Relaxed structures from a DFT study of S at the Σ5 (210)[001] symmetric tilt grain boundary in fcc Ir

They can include metastable forms and reference structures, such as a clean host or a free molecule. Learned potentials proposed many of the starting structures, and made any amorphous part.

A bicrystal and its third vector (Ir149S), relaxed in r2SCAN:
150
Lattice="9.6125 4.2988 -0.0053 0 8.5976 -0.0106 0 -0.0328 26.577" pbc="T T T"
Ir -0.001 0.472 1.177
Ir 1.923 4.774 1.179
Ir 5.769 4.771 1.173
Ir 3.845 9.069 1.161
Ir 7.688 9.07 1.173
Ir 0.002 3.012 1.845
Ir 3.842 3.011 1.84
Ir 1.923 7.311 1.846
Ir 5.767 7.308 1.841
Ir 7.69 11.607 1.841
Ir 1.922 1.288 2.745
Ir 7.691 5.591 2.747
Ir 5.766 9.89 2.748
Ir 0.001 5.589 2.758
Ir 3.843 5.589 2.753
Ir 1.923 3.847 3.636
Ir 0.001 8.148 3.647
Ir 3.844 8.147 3.641
Ir 7.688 8.152 3.644
Ir 5.77 3.853 3.655
Ir 3.844 2.152 4.449
Ir 0 2.152 4.455
Ir 1.923 6.442 4.472
Ir 5.766 6.449 4.45
Ir 7.691 10.748 4.451
Ir 3.85 4.722 5.327
Ir 7.692 4.727 5.323
Ir 1.922 9.029 5.314
Ir 5.765 9.025 5.323
Ir 9.607 9.021 5.328
Ir 1.922 3.013 6.233
Ir 5.766 3.014 6.234
Ir -0.001 7.309 6.227
Ir 3.845 7.308 6.221
Ir 7.691 7.314 6.223
Ir 1.922 5.601 7.023
Ir 5.782 5.61 7.019
Ir 9.611 5.607 6.999
Ir 3.846 9.906 6.988
Ir 7.677 9.909 7.019
Ir 0.004 3.879 7.925
Ir 3.841 3.879 7.92
Ir 7.689 3.89 7.919
Ir 1.922 8.186 7.903
Ir 5.769 8.188 7.909
Ir 1.923 2.172 8.815
Ir 3.852 6.461 8.768
Ir 7.685 6.463 8.775
Ir 5.772 10.761 8.774
Ir 9.605 10.759 8.768
Ir 0 0.47 9.586
Ir 1.923 4.755 9.585
Ir 5.755 4.76 9.597
Ir 3.845 9.068 9.57
Ir 7.701 9.059 9.598
Ir 0.01 2.986 10.522
Ir 3.836 2.986 10.517
Ir 1.923 7.343 10.466
Ir 5.755 7.314 10.482
Ir 7.702 11.614 10.481
Ir 1.923 1.297 11.358
Ir 0.003 5.569 11.382
Ir 3.841 5.569 11.378
Ir 7.673 5.585 11.392
Ir 5.784 9.884 11.392
Ir 3.86 8.192 12.049
Ir 9.597 12.49 12.049
Ir 5.758 3.822 12.067
Ir 7.701 8.12 12.057
S 1.922 4.78 12.408
Ir 3.889 2.021 13.284
Ir 9.571 6.321 13.283
Ir 5.784 6.359 13.27
Ir 1.924 6.791 13.341
Ir 7.674 10.659 13.271
Ir 1.922 3.689 14.333
Ir 5.773 3.766 14.471
Ir 3.899 8.076 14.483
Ir 7.686 8.065 14.461
Ir 9.56 12.375 14.483
Ir 1.923 1.212 15.121
Ir 3.863 5.522 15.131
Ir 7.672 5.533 15.132
Ir 5.787 9.832 15.133
Ir 9.596 9.821 15.131
Ir 0.004 2.935 16.005
Ir 3.842 2.935 15.998
Ir 1.923 7.252 16.043
Ir 5.772 7.258 16.056
Ir 7.686 11.557 16.056
Ir 1.922 4.659 16.866
Ir 5.763 4.687 16.927
Ir 9.609 4.686 16.937
Ir 3.849 8.984 16.927
Ir 7.695 8.986 16.927
Ir 1.923 2.085 17.725
Ir 0.007 6.38 17.736
Ir 3.838 6.38 17.73
Ir 7.697 6.384 17.741
Ir 5.761 10.684 17.741
Ir 0.004 3.805 18.604
Ir 3.842 3.805 18.598
Ir 7.686 3.812 18.625
Ir 1.923 8.11 18.619
Ir 5.773 8.111 18.614
Ir 0.003 1.224 19.52
Ir 1.922 5.515 19.485
Ir 5.769 5.526 19.508
Ir 3.841 9.822 19.504
Ir 7.688 9.825 19.508
Ir 1.924 2.931 20.282
Ir 5.765 2.93 20.3
Ir 0.003 7.226 20.291
Ir 3.844 7.225 20.286
Ir 7.694 7.229 20.289
Ir 0.001 4.646 21.194
Ir 3.844 4.646 21.188
Ir 7.69 4.649 21.195
Ir 1.922 8.949 21.189
Ir 5.766 8.946 21.195
Ir 0 2.071 22.075
Ir 3.846 2.071 22.07
Ir 1.922 6.365 22.063
Ir 5.769 6.37 22.065
Ir 7.689 10.669 22.066
Ir 1.922 3.769 22.871
Ir 5.768 3.771 22.885
Ir -0.001 8.068 22.877
Ir 3.846 8.067 22.872
Ir 7.69 8.07 22.874
Ir 1.922 1.212 23.769
Ir 0 5.511 23.77
Ir 3.845 5.51 23.763
Ir 7.69 5.513 23.771
Ir 5.767 9.812 23.771
Ir 0.002 2.933 24.685
Ir 3.843 2.932 24.68
Ir 1.923 7.232 24.676
Ir 5.77 7.232 24.68
Ir 7.687 11.531 24.68
Ir 0.001 0.386 25.35
Ir 1.923 4.691 25.348
Ir 5.764 4.689 25.344
Ir 3.844 8.983 25.334
Ir 7.693 8.988 25.344
Ir 3.844 6.437 26.548
Ir 1.922 2.142 26.553
Ir 0 6.437 26.553
Ir 7.691 6.439 26.557
Ir 5.766 10.738 26.557

A bicrystal and its third vector (Ir29S), relaxed in r2SCAN:
30
Lattice="3.845 0 0 1.9225 4.2988 0.0046 -0.0001 0.0284 26.4285" pbc="T T T"
Ir 1.921 2.267 0.018
Ir 3.843 0.562 1.182
Ir 3.843 3.083 1.864
Ir 1.921 1.376 2.757
Ir 1.921 3.933 3.64
Ir 3.843 2.231 4.482
Ir 1.921 0.51 5.332
Ir 1.921 3.103 6.218
Ir 3.843 1.397 7.051
Ir 3.843 3.961 7.917
Ir 1.921 2.253 8.763
Ir 3.843 0.529 9.616
Ir 3.843 3.045 10.486
Ir 1.921 1.369 11.343
S 3.843 0.319 12.113
Ir 3.844 2.22 13.306
Ir 1.922 3.832 14.243
Ir 1.922 1.314 15.018
Ir 3.844 3.037 15.892
Ir 3.844 0.446 16.764
Ir 1.922 2.165 17.6
Ir 3.844 3.892 18.482
Ir 3.844 1.298 19.344
Ir 1.922 3.005 20.146
Ir 1.922 0.433 21.061
Ir 3.844 2.148 21.923
Ir 1.922 3.85 22.729
Ir 1.921 1.299 23.63
Ir 3.844 3.025 24.54
Ir 3.844 0.465 25.209
